Relaxed point defects in Ba2CaSeO6 (Fm-3m)

Each is one defect in a periodic cell, named by the atoms that it adds and removes. Nearby atoms may have rearranged, and its site needn't be the most stable one. Unless it was free, the lattice is the bulk crystal's, which may come from another functional.

O in place of one Ba atom (Ba11Ca6O37Se6, charge -1, atomic moments summing to 0.9 μB), loosely relaxed in r2SCAN:
60
Lattice="8.2033 4.1017 -4.1017 4.1017 -8.2033 -4.1017 -4.1017 -4.1017 -8.2033" pbc="T T T"
Ba 6.159 -6.102 -14.319
O 9.161 -7.134 -14.18
O 5.994 -8.174 -12.364
O 2.347 -8.144 -12.36
Se 4.143 -8.19 -12.326
O 4.154 -6.353 -12.339
Ca 4.091 -4.091 -12.283
Se 8.174 -4.058 -12.265
O 4.088 -1.78 -12.261
O 6.343 -4.025 -12.231
O 8.092 -5.848 -12.145
O 4.199 -8.138 -10.544
O 0.008 -4.089 -10.464
O 4.237 0.092 -10.467
O 8.184 -4.013 -10.429
Ba 2.025 -6.183 -10.226
Ba 6.127 -6.131 -10.229
Ba 2.021 -2.087 -10.222
Ba 6.21 -2.043 -10.212
O -0.081 -8.163 -9.961
O 4.08 -4.089 -10.004
Ca 3.998 -8.307 -8.352
O -2.347 -4.143 -8.414
O 0.084 -1.776 -8.268
O 8.203 -6.391 -8.201
O -0.034 -6.318 -8.186
O 4.085 -5.917 -8.188
O 2.262 -4.081 -8.18
Se 4.089 -4.09 -8.187
O 5.917 -4.092 -8.198
Ca 8.224 -4.105 -8.193
O 10.528 -4.131 -8.169
O 4.102 -2.261 -8.207
Se 8.24 -0.026 -8.17
O 1.763 -8.142 -8.146
Ca -0.105 -4.002 -8.113
O 8.271 -1.854 -8.145
O 6.446 -0.107 -8.062
Ca 4.172 0.066 -8.115
O 4.109 -4.084 -6.37
O 8.284 -0.018 -6.333
Ba 2.014 -6.116 -6.194
Ba 6.176 -6.132 -6.171
Ba 6.13 2.024 -6.237
O 3.997 -8.315 -6.076
Ba 2.032 -2.067 -6.139
Ba 6.182 -2.066 -6.122
O 8.248 -4.083 -5.953
O 0.035 -4.175 -5.865
O 4.092 -0.02 -5.889
Se 4.094 -8.214 -4.356
O 4.045 -6.456 -4.324
O 1.882 -4.134 -4.089
O 4.108 -1.838 -4.066
O 2.272 -0.009 -4.079
Se 4.094 -0.012 -4.077
O 5.916 -0.007 -4.09
Ca 4.211 -4.207 -4.01
O 0.062 -2.34 -4.045
Ba 2.083 -2.083 -2.079

O in place of one Ca atom (Ba12Ca5O37Se6, charge +2), loosely relaxed in r2SCAN:
60
Lattice="8.2033 4.1017 -4.1017 4.1017 -8.2033 -4.1017 -4.1017 -4.1017 -8.2033" pbc="T T T"
Ba 6.146 -6.241 -14.352
Se 4.076 -8.22 -12.375
O 5.917 -8.199 -12.378
O 4.084 -6.388 -12.402
O 2.259 -8.225 -12.34
O 8.246 -5.855 -12.305
Ca 4.026 -4.116 -12.3
O 6.272 -4.094 -12.305
Se 7.958 -4.111 -12.299
O 4.099 -1.83 -12.241
Se 4.094 -0.005 -12.247
O 4.132 -8.134 -10.605
O 8.274 -4.119 -10.562
O 0.025 -4.135 -10.471
O 4.107 0.01 -10.44
Ba 2.073 -10.228 -10.32
Ba 2.123 -6.161 -10.236
Ba 2.022 -2.074 -10.232
Ba 6.059 -2.061 -10.236
Ba 6.021 -6.28 -10.104
O 4.083 -4.064 -10.026
O 0.068 -8.209 -9.936
O 3.768 -8.525 -8.371
O 0.079 -6.471 -8.185
O 8.235 -6.414 -8.201
O 4.081 -5.842 -8.205
Ca 8.178 -4.196 -8.212
Ca 0.017 -4.101 -8.208
O 2.27 -4.065 -8.185
Se 4.088 -4.073 -8.195
O 5.916 -4.062 -8.211
O 4.098 -2.257 -8.196
O 8.221 -1.929 -8.215
O -0.018 -1.827 -8.22
Se 8.203 -0.242 -8.211
Ca 4.093 0.011 -8.173
O 6.455 0.051 -8.219
O 2.475 -8.249 -8.144
O -2.273 -4.109 -8.133
O 10.472 -4.103 -8.144
O 8.192 0.077 -6.472
O 4.089 -4.07 -6.37
Ba 2.204 -6.211 -6.214
Ba 6.081 -6.24 -6.24
Ba 6.092 -2.114 -6.121
Ba 2.035 -1.964 -6.138
Ba 6.144 2.041 -6.073
O 8.174 -4.134 -5.958
O 4.134 -0.02 -5.926
O 4.094 -8.217 -5.807
O 0.005 -4.023 -5.844
Ca 4.09 -4.095 -4.096
O 1.737 -4.015 -4.093
O 4.124 -1.849 -4.095
O 2.346 -0.029 -4.107
Se 4.116 -0.027 -4.092
O 5.919 -0.033 -4.1
O 4.097 -6.377 -4.041
O -0.064 -1.611 -4.033
Ba 1.999 -1.896 -2.116

O in place of one Ca atom (Ba12Ca5O37Se6, charge -2), loosely relaxed in r2SCAN:
60
Lattice="8.2033 4.1017 -4.1017 4.1017 -8.2033 -4.1017 -4.1017 -4.1017 -8.2033" pbc="T T T"
Ba 6.165 -6.168 -14.363
O 2.289 -8.227 -12.369
Se 4.115 -8.219 -12.356
O 5.959 -8.198 -12.371
O 4.105 -6.385 -12.366
O 8.291 -5.86 -12.305
O 6.304 -4.207 -12.303
Ca 4.085 -4.106 -12.312
Se 8.049 -4.071 -12.302
O 4.125 -1.831 -12.253
Se 4.133 0.005 -12.262
O 4.132 -8.217 -10.601
O 0.049 -4.119 -10.48
O 8.113 -4.098 -10.486
O 4.13 -0.002 -10.45
Ba 2.176 -10.233 -10.242
Ba 2.167 -6.203 -10.244
Ba 2.062 -2.058 -10.25
Ba 6.141 -2.044 -10.232
Ba 6.054 -6.265 -10.144
O -0.056 -8.181 -10.013
O 4.108 -4.071 -10.025
O 0.033 -1.843 -8.271
O 2.685 -8.768 -8.234
O 1.69 -7.722 -8.17
O -0.236 -6.372 -8.208
O 8.252 -6.391 -8.204
O 4.115 -5.849 -8.19
O -2.249 -4.108 -8.153
Ca 0.016 -4.127 -8.212
O 2.279 -4.074 -8.197
Se 4.1 -4.084 -8.188
O 5.934 -4.063 -8.188
Ca 8.217 -4.136 -8.227
O 4.094 -2.264 -8.192
O 8.228 -1.875 -8.197
O 6.411 -0.057 -8.218
Se 8.249 -0.065 -8.213
Ca 4.134 0.035 -8.182
O 10.498 -4.098 -8.145
O 4.099 -4.062 -6.363
O 8.225 -0.066 -6.378
Ba 6.081 -6.244 -6.228
Ba 6.161 -2.066 -6.159
Ba 6.278 2.098 -6.2
Ba 2.173 -6.173 -6.141
Ba 1.985 -1.982 -6.074
O 8.219 -4.115 -5.96
O 0.05 -4.199 -5.939
O 4.153 0.001 -5.927
O 4.122 -8.189 -5.815
O 1.872 -4.215 -4.096
Ca 4.13 -4.099 -4.08
O 0.092 -2.425 -4.125
O 4.151 -1.836 -4.103
O 2.367 -0.007 -4.105
Se 4.142 -0.012 -4.099
O 5.95 -0.015 -4.097
O 4.136 -6.371 -4.032
Ba 1.956 -1.951 -2.162

O in place of one Ca atom (Ba12Ca5O37Se6, charge -4), loosely relaxed in r2SCAN:
60
Lattice="8.2033 4.1017 -4.1017 4.1017 -8.2033 -4.1017 -4.1017 -4.1017 -8.2033" pbc="T T T"
Ba 6.215 -6.158 -14.345
O 2.269 -8.204 -12.376
Se 4.099 -8.21 -12.372
O 5.937 -8.237 -12.385
O 4.099 -6.376 -12.384
O 8.161 -6.098 -12.317
O 6.228 -4.156 -12.305
Ca 4.033 -4.099 -12.321
Se 8.003 -4.074 -12.316
O 4.13 -1.836 -12.255
Se 4.134 0.013 -12.227
O 4.123 -8.19 -10.631
O 0.026 -4.11 -10.482
O 4.092 -0.041 -10.437
O 8.044 -4.11 -10.302
Ba 2.049 -2.066 -10.264
Ba 6.186 -2.059 -10.26
O -0.153 -8.167 -10.202
Ba 2.095 -6.237 -10.164
Ba 6.103 -6.227 -10.192
Ba 2.168 -10.057 -10.056
O 4.101 -4.061 -10.032
O -0.016 -1.824 -8.27
O 3.43 -8.513 -8.214
O 2.052 -7.959 -8.208
O 8.22 -6.403 -8.19
O -0.219 -6.197 -8.232
O 4.104 -5.822 -8.203
Ca 8.209 -4.153 -8.177
Ca -0.017 -4.053 -8.188
O 2.257 -4.06 -8.22
Se 4.085 -4.072 -8.195
O 5.911 -4.052 -8.155
O 4.078 -2.273 -8.2
O 8.197 -1.906 -8.184
O 6.41 -0.076 -8.199
Se 8.253 -0.12 -8.208
Ca 4.127 -0.035 -8.178
O -2.264 -4.059 -8.094
O 10.491 -4.12 -8.146
O 4.056 -4.054 -6.38
O 8.231 -0.109 -6.37
Ba 6.303 2.287 -6.388
Ba 6.033 -6.269 -6.236
Ba 2.106 -6.235 -6.227
Ba 6.149 -2.055 -6.148
Ba 1.947 -1.978 -6.059
O 8.195 -4.115 -5.956
O 0.03 -4.214 -5.931
O 4.123 -0.023 -5.92
O 4.148 -8.183 -5.772
O 1.861 -4.277 -4.126
Ca 4.107 -4.123 -4.144
O 0.114 -2.496 -4.102
O 4.131 -1.836 -4.112
O 2.344 -0.017 -4.102
Se 4.122 -0.012 -4.103
O 5.924 -0.01 -4.103
O 4.105 -6.376 -4.015
Ba 2.01 -1.996 -2.116

O in place of one Ca atom (Ba12Ca5O37Se6, charge +1, atomic moments summing to 0.9 μB), loosely relaxed in r2SCAN:
60
Lattice="8.2033 4.1017 -4.1017 4.1017 -8.2033 -4.1017 -4.1017 -4.1017 -8.2033" pbc="T T T"
Ba 6.141 -6.261 -14.349
O 2.248 -8.22 -12.368
Se 4.078 -8.216 -12.365
O 5.927 -8.192 -12.367
O 4.085 -6.377 -12.386
O 8.24 -5.854 -12.307
Ca 4.025 -4.118 -12.296
O 6.271 -4.09 -12.309
Se 7.959 -4.111 -12.3
O 4.101 -1.835 -12.245
Se 4.098 -0.002 -12.247
O 4.082 -8.205 -10.612
O 8.268 -4.117 -10.563
O 0.035 -4.136 -10.472
O 4.106 0 -10.434
Ba 2.088 -10.214 -10.323
Ba 2.137 -6.179 -10.234
Ba 2.023 -2.07 -10.234
Ba 6.049 -2.062 -10.241
Ba 5.985 -6.311 -10.102
O 4.084 -4.065 -10.027
O 0.059 -8.204 -9.938
O -0.012 -1.838 -8.264
O 3.799 -8.497 -8.23
O 2.457 -8.249 -8.196
O 0.078 -6.469 -8.185
O 8.238 -6.409 -8.209
O 4.09 -5.842 -8.19
Ca 8.177 -4.199 -8.212
Ca 0.015 -4.097 -8.217
O 2.267 -4.065 -8.182
Se 4.088 -4.077 -8.193
O 5.92 -4.059 -8.214
O 4.096 -2.253 -8.196
O 8.224 -1.928 -8.217
Se 8.202 -0.238 -8.213
Ca 4.09 0.011 -8.171
O 6.453 0.039 -8.22
O -2.263 -4.114 -8.118
O 10.468 -4.105 -8.143
O 8.188 0.077 -6.473
O 4.083 -4.063 -6.364
Ba 2.221 -6.231 -6.223
Ba 6.082 -6.228 -6.217
Ba 6.088 -2.123 -6.113
Ba 2.02 -1.956 -6.142
Ba 6.163 2.07 -6.093
O 8.185 -4.113 -5.964
O 4.138 -0.015 -5.93
O 4.108 -8.201 -5.796
O 0.009 -4.029 -5.845
Ca 4.092 -4.095 -4.101
O 1.738 -4.017 -4.09
O 4.129 -1.849 -4.096
O -0.055 -1.631 -4.084
O 2.352 -0.02 -4.101
Se 4.117 -0.026 -4.095
O 5.924 -0.027 -4.11
O 4.092 -6.368 -4.018
Ba 1.98 -1.875 -2.129

O in place of one Ca atom (Ba12Ca5O37Se6, charge -1, atomic moments summing to 0.9 μB), loosely relaxed in r2SCAN:
60
Lattice="8.2033 4.1017 -4.1017 4.1017 -8.2033 -4.1017 -4.1017 -4.1017 -8.2033" pbc="T T T"
Ba 6.134 -6.197 -14.372
O 2.271 -8.238 -12.356
Se 4.091 -8.229 -12.34
O 5.936 -8.196 -12.34
O 4.084 -6.393 -12.341
O 8.374 -5.852 -12.305
O 6.32 -4.238 -12.306
Ca 4.083 -4.11 -12.308
Se 8.036 -4.108 -12.305
O 4.114 -1.838 -12.267
Se 4.111 -0.006 -12.283
O 4.089 -8.231 -10.573
O 0.053 -4.112 -10.484
O 8.208 -4.106 -10.527
O 4.12 -0.007 -10.463
Ba 2.14 -10.302 -10.294
Ba 2.141 -6.143 -10.271
Ba 2.051 -2.052 -10.238
Ba 6.13 -2.049 -10.227
Ba 6.024 -6.293 -10.114
O 0.04 -8.199 -9.972
O 4.099 -4.073 -10.03
O 2.869 -8.601 -8.328
O 0.01 -1.851 -8.254
O -0.133 -6.43 -8.207
O 8.242 -6.384 -8.21
O 4.1 -5.845 -8.188
O -2.261 -4.116 -8.176
Ca 0.016 -4.137 -8.219
O 2.271 -4.073 -8.193
Se 4.094 -4.081 -8.19
O 5.932 -4.068 -8.205
Ca 8.202 -4.131 -8.222
O 10.482 -4.107 -8.157
O 4.09 -2.265 -8.2
O 8.224 -1.863 -8.197
O 6.389 -0.056 -8.217
Se 8.225 -0.051 -8.203
Ca 4.109 0.013 -8.185
O 1.885 -7.754 -8.111
O 4.1 -4.059 -6.361
O 8.21 -0.059 -6.371
Ba 6.078 -6.238 -6.239
Ba 6.149 -2.075 -6.165
Ba 6.243 2.05 -6.164
Ba 2.164 -6.101 -6.091
Ba 1.98 -1.98 -6.083
O 0.033 -4.179 -5.934
O 8.204 -4.116 -5.947
O 4.144 0.004 -5.929
O 4.089 -8.198 -5.841
O 1.86 -4.173 -4.074
Ca 4.126 -4.09 -4.076
O 0.047 -2.406 -4.112
O 4.157 -1.828 -4.099
O 2.358 -0.012 -4.1
Se 4.133 -0.004 -4.103
O 5.95 0.004 -4.109
O 4.118 -6.377 -4.048
Ba 1.951 -1.936 -2.17

O in place of one Ca atom (Ba12Ca5O37Se6, charge -3, atomic moments summing to 0.9 μB), loosely relaxed in r2SCAN:
60
Lattice="8.2033 4.1017 -4.1017 4.1017 -8.2033 -4.1017 -4.1017 -4.1017 -8.2033" pbc="T T T"
Ba 6.206 -6.151 -14.336
O 2.287 -8.228 -12.386
Se 4.112 -8.222 -12.356
O 5.951 -8.215 -12.372
O 4.102 -6.387 -12.372
O 8.249 -6.032 -12.311
O 6.263 -4.178 -12.316
Ca 4.065 -4.105 -12.315
Se 8.059 -4.056 -12.303
O 4.128 -1.837 -12.259
Se 4.129 -0.002 -12.265
O 4.126 -8.214 -10.608
O 0.043 -4.12 -10.483
O 4.128 -0.026 -10.458
O 8.084 -4.094 -10.371
Ba 2.129 -10.206 -10.21
Ba 2.148 -6.228 -10.227
Ba 6.093 -6.237 -10.179
Ba 2.057 -2.062 -10.249
Ba 6.169 -2.066 -10.246
O -0.052 -8.167 -10.122
O 4.111 -4.065 -10.027
O 2.819 -8.736 -8.258
O 0.019 -1.843 -8.273
O 8.238 -6.393 -8.195
O -0.223 -6.291 -8.211
O 4.135 -5.841 -8.2
O -2.256 -4.097 -8.158
Ca 0.012 -4.102 -8.206
O 2.277 -4.082 -8.208
Se 4.099 -4.086 -8.19
Ca 8.216 -4.134 -8.192
O 5.93 -4.045 -8.17
O 4.083 -2.276 -8.194
O 8.236 -1.873 -8.182
O 6.415 -0.081 -8.216
Se 8.247 -0.069 -8.201
Ca 4.131 -0.018 -8.184
O 1.868 -7.657 -8.134
O 10.498 -4.112 -8.134
O 4.084 -4.062 -6.369
O 8.215 -0.073 -6.37
Ba 6.246 2.156 -6.26
Ba 6.06 -6.26 -6.245
Ba 6.16 -2.066 -6.158
Ba 2.145 -6.164 -6.12
Ba 1.958 -1.969 -6.065
O 8.219 -4.116 -5.952
O 0.047 -4.194 -5.93
O 4.146 -0.011 -5.924
O 4.118 -8.194 -5.817
O 1.868 -4.206 -4.088
Ca 4.128 -4.102 -4.111
O 0.088 -2.435 -4.114
O 4.151 -1.831 -4.112
O 2.357 -0.015 -4.106
Se 4.131 -0.009 -4.103
O 5.938 -0.007 -4.099
O 4.123 -6.378 -4.036
Ba 1.976 -1.979 -2.144

O in place of one Se atom (Ba12Ca6O37Se5, charge -2), loosely relaxed in r2SCAN:
60
Lattice="8.2033 4.1017 -4.1017 4.1017 -8.2033 -4.1017 -4.1017 -4.1017 -8.2033" pbc="T T T"
Ba 6.349 -6.258 -14.481
O 3.931 -1.849 -12.479
O 2.307 -8.166 -12.327
Se 4.11 -8.193 -12.297
O 4.112 -6.372 -12.294
O 8.161 -5.896 -12.289
Ca 4.122 -4.165 -12.338
O 6.379 -4.043 -12.293
O 5.907 -8.189 -12.233
Ba 1.816 -10.48 -10.479
O 4.077 -8.185 -10.48
O 0.066 -4.078 -10.493
O 8.196 -4.101 -10.47
Ba 6.068 -1.865 -10.36
Ba 2.06 -6.161 -10.237
Ba 6.144 -6.126 -10.241
Ba 2.111 -1.975 -10.224
O 4.005 -0.107 -10.204
O 0.006 -8.164 -9.993
O 4.12 -4.088 -10.034
O 10.408 -4.291 -8.358
Ca 4.061 -8.243 -8.276
O -1.987 -4.21 -8.297
Se 0.011 -8.179 -8.185
O 1.824 -8.227 -8.184
O 0.065 -6.387 -8.18
O 8.204 -6.369 -8.202
O 4.112 -5.928 -8.201
Ca 0.103 -4.099 -8.195
O 2.333 -4.096 -8.205
Se 4.129 -4.09 -8.19
O 5.927 -4.105 -8.204
Ca 8.125 -4.106 -8.203
O 4.124 -2.291 -8.175
O 0.018 -1.794 -8.193
O 8.246 -1.826 -8.187
O 6.402 -0.036 -8.188
Ca 4.084 -0.013 -8.128
O 4.119 -4.072 -6.392
O 8.207 0.002 -6.379
Ba 6.068 1.984 -6.27
Ba 6.182 -2.066 -6.162
Ba 2.137 -6.141 -6.059
Ba 2.03 -2.043 -6.124
O 3.953 -8.392 -5.992
Ba 6.023 -6.28 -5.966
O 0.029 -4.104 -5.9
O 8.244 -4.083 -5.918
O 4.072 0.012 -5.881
O 7.871 3.676 -4.438
O 4.019 -6.079 -4.182
Se 0.018 -4.093 -4.093
O 1.812 -4.045 -4.088
Ca 4.103 -3.998 -4.091
O -0.025 -2.283 -4.103
O 4.111 -1.764 -4.084
O 2.266 0.02 -4.059
Se 4.111 0.036 -4.073
O 5.946 0.018 -4.127
Ba 2.093 -1.984 -1.988

O in place of one Se atom (Ba12Ca6O37Se5, charge -4), loosely relaxed in r2SCAN:
60
Lattice="8.2033 4.1017 -4.1017 4.1017 -8.2033 -4.1017 -4.1017 -4.1017 -8.2033" pbc="T T T"
Ba 6.361 -6.31 -14.516
O 4.108 -1.994 -12.382
O 2.287 -8.154 -12.289
Se 4.093 -8.194 -12.309
O 5.904 -8.179 -12.264
O 4.097 -6.377 -12.293
O 8.159 -5.891 -12.274
Ca 4.134 -4.192 -12.343
O 6.384 -4.04 -12.287
Ba 1.809 -10.501 -10.485
O 4.099 -8.167 -10.513
O 0.046 -4.09 -10.501
O 8.188 -4.102 -10.48
Ba 6.058 -1.821 -10.387
Ba 6.147 -6.116 -10.252
Ba 2.152 -1.871 -10.322
Ba 2.048 -6.149 -10.229
O 4.086 -0.064 -10.152
O 0.005 -8.162 -9.992
O 4.108 -4.086 -10.041
Ca 4.06 -8.248 -8.338
Se 0.004 -8.179 -8.189
O 1.813 -8.23 -8.189
O 0.075 -6.388 -8.186
O 8.174 -6.383 -8.215
O 4.091 -5.923 -8.23
O -1.918 -4.162 -8.228
Ca 0.144 -4.099 -8.184
O 2.33 -4.089 -8.216
Se 4.102 -4.092 -8.196
O 5.874 -4.104 -8.198
Ca 8.042 -4.097 -8.198
O 4.104 -2.284 -8.157
O 0.024 -1.788 -8.192
O 8.203 -1.805 -8.176
O 6.401 -0.004 -8.175
O 10.119 -4.133 -8.094
Ca 4.103 0.01 -8.098
O 4.09 -4.082 -6.387
O 8.203 0.016 -6.382
O 4.217 -8.301 -6.241
Ba 6.175 -2.047 -6.164
Ba 6.141 2.094 -6.188
Ba 2.03 -2.066 -6.137
Ba 2.201 -6.298 -5.946
Ba 5.997 -6.337 -5.927
O 0.046 -4.121 -5.897
O 8.174 -4.077 -5.895
O 4.113 0.012 -5.889
O 7.717 3.38 -4.642
O 4.07 -6.06 -4.14
Se 0.015 -4.093 -4.092
O 1.815 -4.064 -4.083
Ca 4.09 -3.99 -4.076
O -0.003 -2.296 -4.134
O 4.128 -1.769 -4.099
O 2.287 -0.009 -4.125
Se 4.111 0.037 -4.085
O 5.946 0.021 -4.118
Ba 2.046 -1.923 -1.953

O in place of one Se atom (Ba12Ca6O37Se5, charge -1, atomic moments summing to 0.9 μB), loosely relaxed in r2SCAN:
60
Lattice="8.2033 4.1017 -4.1017 4.1017 -8.2033 -4.1017 -4.1017 -4.1017 -8.2033" pbc="T T T"
Ba 6.345 -6.254 -14.459
O 3.904 -1.841 -12.499
O 2.319 -8.166 -12.325
Se 4.122 -8.192 -12.31
O 5.923 -8.193 -12.266
O 4.125 -6.376 -12.305
O 8.158 -5.891 -12.295
Ca 4.11 -4.174 -12.333
O 6.37 -4.039 -12.288
O 4.101 -8.185 -10.492
O 0.026 -4.078 -10.468
O 8.203 -4.098 -10.475
Ba 1.872 -10.387 -10.381
Ba 6.078 -1.917 -10.295
Ba 2.056 -6.152 -10.243
Ba 6.137 -6.133 -10.248
Ba 2.107 -1.997 -10.218
O 4.103 -0.097 -10.241
O -0.01 -8.157 -9.997
O 4.109 -4.091 -10.028
O 10.453 -4.293 -8.379
Ca 4.059 -8.24 -8.287
Se -0.005 -8.172 -8.187
O 1.809 -8.205 -8.194
O 0.025 -6.365 -8.182
O 8.204 -6.375 -8.198
O 4.104 -5.928 -8.199
O -2.053 -4.123 -8.239
Ca 0.105 -4.084 -8.18
O 2.317 -4.099 -8.202
Se 4.12 -4.094 -8.191
O 5.921 -4.107 -8.205
Ca 8.121 -4.113 -8.21
O 4.115 -2.296 -8.173
O 0.023 -1.795 -8.196
O 8.256 -1.836 -8.191
O 6.414 -0.042 -8.181
Ca 4.093 -0.019 -8.132
O 4.113 -4.082 -6.39
O 8.218 -0.009 -6.379
Ba 6.045 1.953 -6.283
Ba 6.182 -2.069 -6.155
Ba 2.112 -6.123 -6.092
Ba 2.045 -2.043 -6.123
O 3.925 -8.387 -5.979
Ba 6.065 -6.201 -6.03
O 0.031 -4.107 -5.899
O 8.252 -4.09 -5.931
O 4.064 0.004 -5.876
O 7.79 3.676 -4.48
O 4.114 -6.125 -4.179
Se 0.028 -4.107 -4.089
O 1.832 -4.075 -4.084
Ca 4.12 -4.006 -4.095
O -0.007 -2.293 -4.094
O 4.097 -1.775 -4.069
Se 4.099 0.029 -4.065
O 5.927 0.013 -4.104
O 2.258 0.019 -4.048
Ba 2.077 -2.032 -2.03

O in place of one Se atom (Ba12Ca6O37Se5, charge -3, atomic moments summing to 0.9 μB), loosely relaxed in r2SCAN:
60
Lattice="8.2033 4.1017 -4.1017 4.1017 -8.2033 -4.1017 -4.1017 -4.1017 -8.2033" pbc="T T T"
Ba 6.357 -6.34 -14.565
O 4.089 -1.908 -12.562
Ca 4.133 -4.164 -12.353
O 2.292 -8.159 -12.285
Se 4.094 -8.189 -12.293
O 5.897 -8.176 -12.255
O 4.089 -6.368 -12.274
O 8.163 -5.894 -12.285
O 6.374 -4.054 -12.331
Se 8.197 -4.083 -12.289
Ba 1.832 -10.456 -10.454
O 4.096 -8.176 -10.471
O 0.05 -4.094 -10.487
O 8.133 -4.102 -10.489
Ba 2.145 -1.879 -10.356
Ba 6.069 -1.876 -10.356
Ba 6.127 -6.122 -10.26
Ba 2.059 -6.151 -10.228
O 4.088 -0.097 -10.185
O 0.03 -8.177 -9.996
O 4.105 -4.094 -10.039
Ca 4.059 -8.255 -8.265
O -1.922 -4.18 -8.273
O 10.116 -4.184 -8.281
O 0.056 -6.387 -8.196
O 8.133 -6.389 -8.195
O 4.097 -5.939 -8.193
Ca 0.151 -4.094 -8.192
O 2.325 -4.104 -8.208
Se 4.097 -4.087 -8.189
O 5.869 -4.108 -8.194
Ca 8.042 -4.09 -8.197
O 4.097 -2.283 -8.164
O 0.019 -1.787 -8.181
O 8.178 -1.8 -8.196
O 6.384 0.008 -8.177
Se 8.197 0.013 -8.19
O 1.817 -8.22 -8.149
Ca 4.09 0.006 -8.106
O 4.092 -4.076 -6.384
O 8.189 0.002 -6.385
Ba 6.168 -2.038 -6.156
Ba 2.025 -2.057 -6.138
Ba 6.062 2.088 -6.147
O 4.102 -8.45 -6.008
Ba 2.12 -6.253 -5.965
Ba 6.05 -6.266 -5.955
O 0.017 -4.094 -5.902
O 8.184 -4.077 -5.892
O 4.066 0.016 -5.872
O 8.193 3.623 -4.574
O 4.093 -6.087 -4.192
O 1.804 -4.067 -4.087
Ca 4.099 -4.008 -4.094
O -0.009 -2.283 -4.099
O 4.13 -1.774 -4.094
O 2.257 -0.023 -4.064
Se 4.098 0.03 -4.067
O 5.936 0.047 -4.125
Ba 2.133 -2.037 -2.015

Ba in place of one O atom (Ba13Ca6O35Se6, charge +2), loosely relaxed in r2SCAN:
60
Lattice="8.2033 4.1017 -4.1017 4.1017 -8.2033 -4.1017 -4.1017 -4.1017 -8.2033" pbc="T T T"
Ba 6.084 -6.088 -14.275
O 2.289 -8.197 -12.311
Se 4.101 -8.209 -12.298
O 5.909 -8.25 -12.269
O 4.126 -6.398 -12.289
O 8.051 -5.837 -12.3
Ca 4.121 -4.137 -12.281
O 6.402 -3.792 -12.322
O 4.032 -1.997 -12.229
O 4.088 -8.217 -10.497
O 8.194 -4.071 -10.475
O -0.135 -4.192 -10.422
Ba 2.081 -6.177 -10.266
Ba 2.175 -2.009 -10.288
O 3.955 0.158 -10.332
Ba 1.986 -10.146 -10.173
Ba 6.166 -6.182 -10.24
O -0.014 -8.146 -10.035
O 4.201 -4.141 -9.95
Ba 6.128 -2.322 -9.771
Ba -2.012 -5.123 -8.33
Se 8.101 -0.056 -8.321
O 1.812 -8.294 -8.21
Ca 4.09 -8.186 -8.231
Se 0.008 -8.145 -8.199
O 0.223 -6.335 -8.202
O 4.139 -5.942 -8.176
Ca 8.207 -4.154 -8.15
O 2.428 -4.104 -8.187
O 10.376 -4.019 -8.207
Ca 0.442 -3.927 -8.226
O 8.163 -1.852 -8.206
O -0.055 -1.834 -8.197
O 6.322 -0.03 -8.199
O 8.217 -6.401 -8.105
Se 4.173 -4.16 -8.138
O 5.985 -4.198 -8.077
Se 12.059 -3.808 -8.106
O 4.167 -2.312 -8.109
Ca 4.08 0.063 -8.134
O 8.21 0.012 -6.488
O 4.14 -4.144 -6.359
Ba 2.045 -6.175 -6.196
Ba 6.157 -6.117 -6.208
Ba 2.103 -1.97 -6.219
O -0.255 -4.219 -6.063
Ba 6.174 -2.019 -6.072
Ba 6.228 2.067 -6.115
O 4.168 -8.152 -6.023
O 8.231 -4.105 -5.896
O 4.171 0.058 -5.876
O 1.724 -4.163 -4.382
O -0.076 -2.332 -4.288
O 4.118 -1.812 -4.161
O 2.291 -0.012 -4.166
O 3.872 -6.172 -4.051
Ca 4.169 -4.048 -4.149
Se 4.108 0.009 -4.074
O 5.903 -0.025 -3.974
Ba 1.989 -2.332 -2.701

Ba in place of one O atom (Ba13Ca6O35Se6, charge +4), loosely relaxed in r2SCAN:
60
Lattice="8.2033 4.1017 -4.1017 4.1017 -8.2033 -4.1017 -4.1017 -4.1017 -8.2033" pbc="T T T"
Ba 6.044 -6.069 -14.295
O 2.301 -8.169 -12.292
Se 4.109 -8.168 -12.304
O 5.928 -8.221 -12.329
O 4.143 -6.351 -12.307
O 8.008 -5.842 -12.326
Ca 4.085 -4.076 -12.281
O 6.366 -3.713 -12.348
O 3.873 -1.737 -12.309
O 4.265 -0.022 -10.629
O 4.132 -8.182 -10.493
O 8.162 -4.069 -10.498
O -0.108 -4.157 -10.381
Ba 2.082 -6.163 -10.271
Ba 2.048 -10.115 -10.184
Ba 6.136 -6.187 -10.244
Ba 2.053 -2.062 -10.24
O -0.013 -8.163 -10.034
O 4.194 -4.135 -9.959
Ba 6.121 -2.314 -9.765
Ba -1.855 -5.051 -8.263
Se 8.103 -0.049 -8.295
O 1.806 -8.297 -8.182
Ca 4.09 -8.188 -8.219
Se -0.007 -8.144 -8.21
O 0.22 -6.322 -8.219
Ca 8.134 -4.161 -8.161
O 2.439 -4.137 -8.194
Se 11.924 -4.032 -8.202
O 10.283 -3.943 -8.186
Ca 0.506 -3.828 -8.173
O -0.039 -1.786 -8.192
O 8.138 -1.841 -8.192
Ca 4.066 0.036 -8.192
O 6.312 0 -8.217
O 8.201 -6.405 -8.12
O 4.144 -5.958 -8.146
Se 4.168 -4.165 -8.132
O 5.959 -4.188 -8.073
O 4.142 -2.31 -8.123
O 8.191 0.023 -6.461
O 4.123 -4.142 -6.347
Ba 1.999 -6.131 -6.209
Ba 6.19 -6.078 -6.197
Ba 2.138 -1.952 -6.184
Ba 6.061 1.984 -6.209
Ba 6.15 -2.021 -6.053
O -0.216 -4.211 -6.05
O 8.218 -4.087 -5.905
O 4.123 0.033 -5.884
O 4.245 -8.223 -5.784
O 1.747 -4.201 -4.324
O -0.044 -2.33 -4.26
O 4.157 -6.451 -4.1
Ca 4.166 -4.148 -4.14
O 4.125 -1.825 -4.119
O 2.278 -0.024 -4.097
Se 4.095 0.001 -4.059
O 5.898 0.005 -3.988
Ba 2.026 -2.355 -2.643
